Relaxed structures: amorphous Al66Y23Si11 oxide

A learned potential made each cell by melting and quenching, and set its density. DFT then relaxed only the atoms.

A cell of the glass (Al21O48Si3Y7), relaxed in r2SCAN:
79
Lattice="9.9194 0 0 0 9.9194 0 0 0 9.9194" pbc="T T T"
O 0.138 5.389 0.174
Al 5.528 6.728 0.195
O 3.741 3.708 0.295
O 3.546 9.67 0.317
Al 1.798 9.663 0.588
O 6.816 7.895 0.662
O 1.111 8.065 0.723
O 5.969 2.7 1.174
O 8.807 2.394 1.304
O 4.621 6.325 1.612
O 1.362 3.39 1.708
O 6.604 0.174 2.007
Al 7.312 1.804 1.983
Y 9.513 4.718 2.103
O 1.781 0.344 2.245
Al 7.613 8.543 2.274
Y 4.457 0.639 2.398
Y 3.257 4.583 2.47
O 8.902 6.966 2.512
Al 1.706 2.018 2.817
O 3.429 2.444 2.921
Y 0.839 8.111 3.074
Al 5.086 7.015 3.15
O 1.437 5.722 3.314
O 8.919 9.398 3.27
O 4.078 8.456 3.372
O 6.691 7.568 3.457
O 7.307 2.177 3.692
O 8.055 4.891 4.005
O 4.634 5.619 4.051
Al 8.192 6.671 4.172
O 0.835 2.134 4.361
O 4.294 0.63 4.814
Al 7.291 3.516 4.78
Si 3.774 9.016 4.916
O 2.178 8.811 5.033
Y 8.847 0.753 5.067
O 2.742 4.209 5.111
Al 1.299 5.715 5.137
O 0.07 7.123 5.069
Al 4.342 4.805 5.517
Al 1.508 3.102 5.664
O 5.777 3.718 5.799
O 7.529 7.059 5.763
O 6.98 0.034 6.032
O 4.715 8.24 6.023
O 8.199 2.689 6.075
O 0.366 4.447 6.087
O 2.285 6.6 6.29
Al 6.458 8.328 6.359
Al 1.175 8.112 6.501
Y 5.361 1.345 6.724
O 0.479 9.835 6.673
O 4.617 5.507 7.118
O 1.828 2.502 7.241
Al 9.007 3.775 7.151
Al 8.361 6.758 7.31
O 7.803 5.054 7.478
Al 6.064 4.58 7.631
O 3.446 0.572 7.675
Al 1.66 0.801 7.658
Al 3.337 6.68 7.745
O 0.044 7.218 7.839
O 7.166 7.862 7.974
O 2.46 8.386 8.076
O 5.635 2.981 8.368
O 5.542 9.811 8.537
O 9.485 3.001 8.609
Si 3.956 9.203 8.684
O 2.33 5.813 8.904
O 4.533 7.554 8.883
Al 7.005 9.085 9.239
Y 1.642 3.791 9.338
O 1.068 0.95 9.416
Al 0.916 6.808 9.385
O 8.219 0.315 9.467
O 5.947 5.076 9.506
Al 9.257 1.634 9.679
Si 5.303 3.545 9.893

A cell of the glass (Al21O50Si4Y7), relaxed in r2SCAN:
82
Lattice="10.0628 0 0 0 10.0628 0 0 0 10.0628" pbc="T T T"
Si 1.674 4.164 0.299
O 3.246 4.493 0.548
O 1.211 2.657 0.604
O 5.712 4.534 0.751
O 6.755 1.28 0.986
Si 9.075 5.013 1.003
Al 3.934 8.381 1.021
O 0.655 5.195 1.102
O 4.742 6.849 1.264
Al 0.715 8.623 1.3
Al 6.324 9.684 1.283
O 8.744 3.484 1.415
O 7.52 8.473 1.706
Al 4.264 5.279 1.883
O 2.327 8.114 1.859
O 0.878 0.131 2.017
O 8.123 5.856 2.007
Y 6.71 3.135 2.248
O 4.803 9.615 2.204
Y 0.073 2.112 2.508
O 10.039 7.677 2.621
Al 8.253 7.362 2.883
O 2.801 5.613 3.051
O 5.337 4.74 3.201
Al 1.635 6.998 3.241
Al 1.895 9.737 3.455
O 1.45 3.141 3.701
Al 4.796 0.456 3.776
O 3.115 0.81 3.899
O 5.707 1.971 3.885
O 8.453 2.338 4.021
O 7.095 7.029 4.23
Al 1.903 4.682 4.292
O 2.385 8.228 4.346
Al 5.802 5.828 4.44
O 0.742 5.979 4.495
O 0.742 0.304 4.639
O 5.189 9.283 4.984
Al 3.808 8.242 5.407
Y 2.061 1.998 5.54
Al 5.71 2.877 5.457
O 4.602 6.664 5.469
O 9.264 7.914 5.545
Si 8.461 1.87 5.579
O 8.285 0.206 5.763
O 5.921 4.639 5.763
Al 9.882 9.501 5.78
O 2.218 4.285 5.968
Al 10.022 6.416 6.042
O 4.234 2.293 6.117
Y 7.037 8.408 6.104
O 9.874 2.137 6.36
O 7.118 2.335 6.378
O 8.85 5.408 6.757
Al 5.245 5.802 7.049
O 3.253 8.68 7.001
O 1.357 6.697 7.277
Al 2.216 5.136 7.473
O 0.468 9.326 7.465
Al 4.084 1.626 7.722
O 5.636 7.468 7.692
O 5.257 0.294 7.839
O 2.345 1.508 7.766
O 3.87 5.249 8.047
Al 8.101 4.724 8.134
Al 1.893 8.255 8.091
O 8.071 8.312 8.256
Al 4.609 8.799 8.342
O 6.337 5.106 8.359
Y 0.38 2.14 8.562
O 8.434 3.101 8.637
Si 9.373 9.102 8.692
Y 6.95 1.561 8.818
O 1.372 4.282 8.752
O 4.937 2.644 8.861
O 9.022 0.514 9.219
Al 4.809 4.298 9.322
O 3.137 8.476 9.413
O 8.592 5.598 9.633
O 0.398 8.336 9.67
O 5.544 8.856 9.976
Y 6.662 6.827 10.052

A cell of the glass (Al20O48Si3Y8), relaxed in r2SCAN:
79
Lattice="9.9589 0 0 0 9.9589 0 0 0 9.9589" pbc="T T T"
Si 2.799 6.71 0.023
O 8.993 1.837 0.147
Al 9.727 0.241 0.214
O 9.802 4.629 0.272
O 7.317 6.297 0.359
O 4.317 6.75 0.643
O 2.587 3.584 0.71
O 1.326 0.724 0.985
Al 7.585 8.014 1.118
Al 3.091 0.546 1.204
Al 8.508 5.296 1.19
O 1.925 6.263 1.347
O 9.105 8.95 1.295
Y 0.706 2.938 1.375
Al 6.581 2.995 1.36
O 5.002 3.523 1.973
Al 4.513 7.792 2.026
O 3.163 8.933 1.987
O 7.915 3.888 2.138
O 6.179 8.391 2.204
O 8.865 6.599 2.321
Y 0.983 8.04 2.274
O 6.358 1.676 2.523
Y 3.238 4.776 2.521
O 3.609 1.376 2.848
Si 4.919 2.367 3.298
O 1.476 3.708 3.295
O 3.958 6.741 3.316
O 8.455 0.643 3.84
O 1.169 9.924 3.906
Y 6.532 9.623 4.043
Al 8.878 6.482 4.079
Al 2.893 0.422 4.241
Y 7.826 2.887 4.222
O 4.3 3.57 4.338
O 0.626 6.95 4.302
O 7.711 7.665 4.594
Si 9.822 0.594 4.719
O 5.623 1.661 4.723
O 4.14 9.182 4.658
Al 4.05 7.438 4.885
O 9.887 2.239 4.965
Al 1.425 3.208 4.963
O 8.543 5.031 5.022
O 2.47 1.762 5.386
O 5.359 6.646 5.691
Al 1.261 6.356 5.836
Al 5.041 3.04 6.008
O 6.762 3.501 6.031
O 1.304 4.59 6.027
O 2.939 6.791 6.051
Al 6.88 7.329 6.089
O 9.57 9.797 6.089
O 6.914 8.991 6.647
Al 7.88 4.675 6.655
Al 2.691 1.351 7.123
O 4.469 1.722 7.228
O 4.517 4.344 7.181
Al 4.162 6.073 7.205
O 0.604 6.975 7.327
O 2.42 9.627 7.344
O 7.431 6.246 7.402
Al 8.399 9.749 7.386
O 8.795 3.738 7.81
O 7.412 1.101 7.97
Al 1.23 8.513 8.011
O 2.036 2.63 8.116
O 5.039 7.344 8.13
Y 0.931 4.515 8.288
Y 5.388 9.81 8.282
O 9.714 9.418 8.588
O 2.904 5.679 8.702
Al 7.966 2.518 8.807
Al 6.585 6.97 8.86
Y 4.078 3.16 9.12
O 2.015 8.058 9.543
O 6.955 8.608 9.465
O 6.503 3.143 9.605
O 4.205 0.935 9.89

A cell of the glass (Al21O50Si4Y7), relaxed in r2SCAN:
82
Lattice="10.0628 0 0 0 10.0628 0 0 0 10.0628" pbc="T T T"
Y 2.797 6.748 0.147
O 5.005 1.44 0.339
Al 3.631 0.296 0.436
O 8.194 8.744 0.563
O 9.199 3.657 0.723
Y 6.094 7.869 0.675
Al 9.359 1.855 0.798
Al 7.557 4.297 0.899
Al 0.803 4.261 1.175
O 0.682 6.153 1.153
O 7.904 5.975 1.333
O 4.739 6.2 1.334
O 1.142 2.41 1.459
O 2.693 0.446 2.024
O 6.412 3.626 2.017
O 2.447 7.558 2.229
O 4.9 9.505 2.227
O 8.735 1.252 2.323
Y 5.555 1.79 2.493
Si 2.237 1.971 2.581
O 3.608 2.85 2.703
O 1.138 4.53 2.916
Al 1.224 6.362 2.9
O 6.845 7.706 2.979
Al 3.179 8.928 3.006
Y 5.142 5.049 3.132
Al 8.089 6.501 3.059
O 9.716 7.2 3.455
Al 5.968 9.02 3.559
O 6.795 0.451 3.905
Si 8.393 1.016 3.877
O 7.269 5.227 3.959
O 1.676 1.83 4.15
O 4.469 8.334 4.284
O 1.877 9.213 4.289
Al 0.17 8.545 4.499
O 1.975 6.168 4.553
O 9.241 9.915 4.579
O 8.473 2.405 4.691
O 5.827 3.058 4.795
Al 7.486 3.82 5.047
Y 1.275 3.938 5.045
Al 2.125 0.552 5.371
O 4.646 5.97 5.454
O 9.368 4.741 5.554
Si 4.612 7.568 5.714
O 3.833 0.792 5.779
Al 4.751 2.326 6.008
O 3.44 3.501 5.971
Al 1.911 6.928 6.094
O 0.502 7.897 6.123
O 8.102 7.009 6.398
O 5.817 8.326 6.454
O 3.302 7.907 6.622
Al 3.785 4.996 6.736
Si 8.632 5.549 6.732
O 7.242 4.596 6.842
O 1.248 0.264 6.936
O 2.044 5.438 7.036
O 0.993 2.921 7.544
Al 7.259 8.083 7.547
O 5.464 1.924 7.619
Al 0.489 8.834 7.613
Y 4.503 9.846 7.821
O 8.852 8.918 8.031
O 9.541 5.43 8.113
Al 1.033 4.505 8.223
O 4.598 5.378 8.173
Al 6.298 5.188 8.306
Al 1.262 1.403 8.379
O 6.528 9.414 8.647
O 7 6.745 8.808
O 1.187 7.83 8.87
O 2.795 0.856 9.041
Al 6.151 2.197 9.256
Al 8.183 9.977 9.356
O 10.001 0.865 9.474
O 6.642 3.931 9.466
O 1.815 4.559 9.76
O 7.668 1.528 9.898
Y 9.312 7.073 9.855
O 4.053 8.719 9.853

A cell of the glass (Al21O48Si3Y7), relaxed in r2SCAN:
79
Lattice="9.9194 0 0 0 9.9194 0 0 0 9.9194" pbc="T T T"
O 0.527 1.729 0.04
Y 4.81 0.453 0.072
O 1.181 4.466 0.171
Y 4.66 6.108 0.368
Al 6.803 3.616 0.737
O 6.763 9.27 0.745
Al 1.971 1.11 0.777
O 3.409 2.01 1.199
O 6.057 2.012 1.213
O 0.046 6.783 1.195
Y 8.214 1.014 1.343
Al 1.361 5.63 1.505
O 2.83 6.599 1.469
O 5.347 4.369 1.714
O 6.319 6.721 1.704
O 4.336 8.783 1.678
Al 4.66 2.788 2.096
Al 5.988 8.391 2.091
O 7.967 4.115 2.165
O 1.918 9.889 2.188
Al 2.77 8.238 2.504
O 9.233 9.29 2.541
O 9.884 2.008 2.637
Al 9.542 7.598 2.68
O 0.92 4.66 2.842
Al 7.022 5.503 2.826
Al 9.459 3.612 3.148
Al 0.54 0.456 3.194
O 7.45 1.242 3.421
O 1.243 7.467 3.369
O 8.394 6.538 3.486
O 6.487 8.665 3.735
O 4.3 2.761 3.807
O 3.514 8.561 4.133
Si 7.01 0.125 4.442
O 6.243 5.2 4.379
O 3.5 5.531 4.602
Al 4.743 4.284 4.691
Y 1.136 5.762 4.75
O 1.022 0.599 4.851
Y 3.554 0.73 4.875
O 9.532 3.983 4.892
Al 3.745 7.19 5.237
O 5.81 0.734 5.397
O 8.198 9.388 5.433
Y 7.435 7.044 5.462
Al 9.64 0.354 6.035
O 9.591 6.888 6.092
O 5.254 7.52 6.062
O 2.321 7.067 6.242
O 4.823 3.454 6.3
Al 9.18 3.48 6.489
O 8.799 1.781 6.625
O 3.624 9.575 6.865
O 2.635 2.049 7
Al 0.912 7.671 7.034
Y 6.567 1.94 7.12
O 7.633 4.173 7.071
O 0.802 9.455 7.224
Al 5.011 8.635 7.361
Si 3.813 3.082 7.539
Al 2.293 0.421 7.73
O 0.434 3.829 7.751
O 7.14 6.76 7.775
O 6.333 9.753 7.983
O 3.235 4.467 8.194
Si 7.407 5.253 8.288
O 4.814 2.202 8.472
Al 1.592 4.978 8.455
O 1.084 6.686 8.517
O 5.128 7.884 8.989
Al 6.995 8.389 9.015
O 8.718 8.358 9.136
O 8.732 5.319 9.222
O 6.233 4.719 9.281
O 2.68 0.166 9.381
Al 9.792 3.289 9.479
Al 9.5 6.892 9.471
O 8.091 2.768 9.699

A cell of the glass (Al21O50Si4Y7), relaxed in r2SCAN:
82
Lattice="10.0628 0 0 0 10.0628 0 0 0 10.0628" pbc="T T T"
O 5.344 6.273 0.073
O 1.706 3.144 0.298
O 9.294 2.134 0.426
O 1.849 0.258 0.54
O 2.765 5.769 0.473
Si 3.902 7.032 0.452
Al 3.155 4.004 0.668
Al 8.794 8.012 0.692
Al 0.954 1.708 0.965
O 9.626 4.71 1.04
O 8.382 9.684 1.139
O 6.879 3.998 1.17
O 0.368 7.777 1.321
Al 8.525 3.466 1.384
Y 5.418 2.329 1.521
O 7.717 6.843 1.545
Al 6.342 5.658 1.607
O 3.836 7.913 1.798
Y 1.01 5.903 2.015
O 3.542 3.437 2.294
O 0.735 1.372 2.645
O 4.83 5.579 2.553
Y 1.763 9.248 2.605
O 6.126 0.46 2.655
Al 7.754 9.884 2.745
O 8.448 3.119 3.143
Al 8.312 6.753 3.27
Al 4.125 6.959 3.434
O 3.396 0.44 3.521
O 7.222 5.417 3.528
O 2.306 6.997 3.556
O 8.203 8.424 3.612
O 5.818 3.237 3.714
Al 9.678 1.968 3.806
Al 4.268 4.16 3.829
O 9.869 6.233 3.833
Al 4.984 9.79 3.764
O 8.549 0.689 4.116
Si 7.259 3.894 4.078
O 5.209 8.137 4.094
O 0.704 8.942 4.578
O 4.3 5.678 4.943
O 3.282 3.053 5.022
Al 1.12 6.875 4.982
O 0.373 2.744 5.136
Al 8.967 9.265 5.111
Al 3.403 1.228 5.166
O 4.988 0.295 5.486
O 7.628 3.816 5.605
Al 1.795 3.69 5.846
O 1.544 5.364 5.846
O 2.018 0.774 6.102
O 7.659 8.575 6.079
O 2.872 7.556 6.183
Si 4.175 6.555 6.347
Al 5.977 9.044 6.335
O 0.196 7.576 6.442
Al 1.149 9.292 6.396
O 9.632 0.197 6.598
Al 0.264 1.811 6.663
O 5.472 7.415 6.784
Al 7.231 3.334 7.222
O 1.34 3.012 7.434
Y 8.264 6.866 7.45
O 5.73 2.477 7.481
O 8.742 2.443 7.719
O 3.946 5.56 7.663
O 6.297 9.995 7.829
Y 1.721 6.831 7.993
O 6.899 4.875 8.085
O 1.496 9.091 8.115
Si 5.445 1.201 8.443
O 9.936 5.811 8.445
O 3.937 0.782 8.772
Al 5.248 4.953 8.763
Y 8.213 0.385 9.025
Y 0.033 3.817 8.985
O 8.456 8.232 9.061
Al 2.716 9.678 9.192
O 3.382 8.002 9.345
O 6.35 1.404 9.815
O 4.568 3.686 9.805
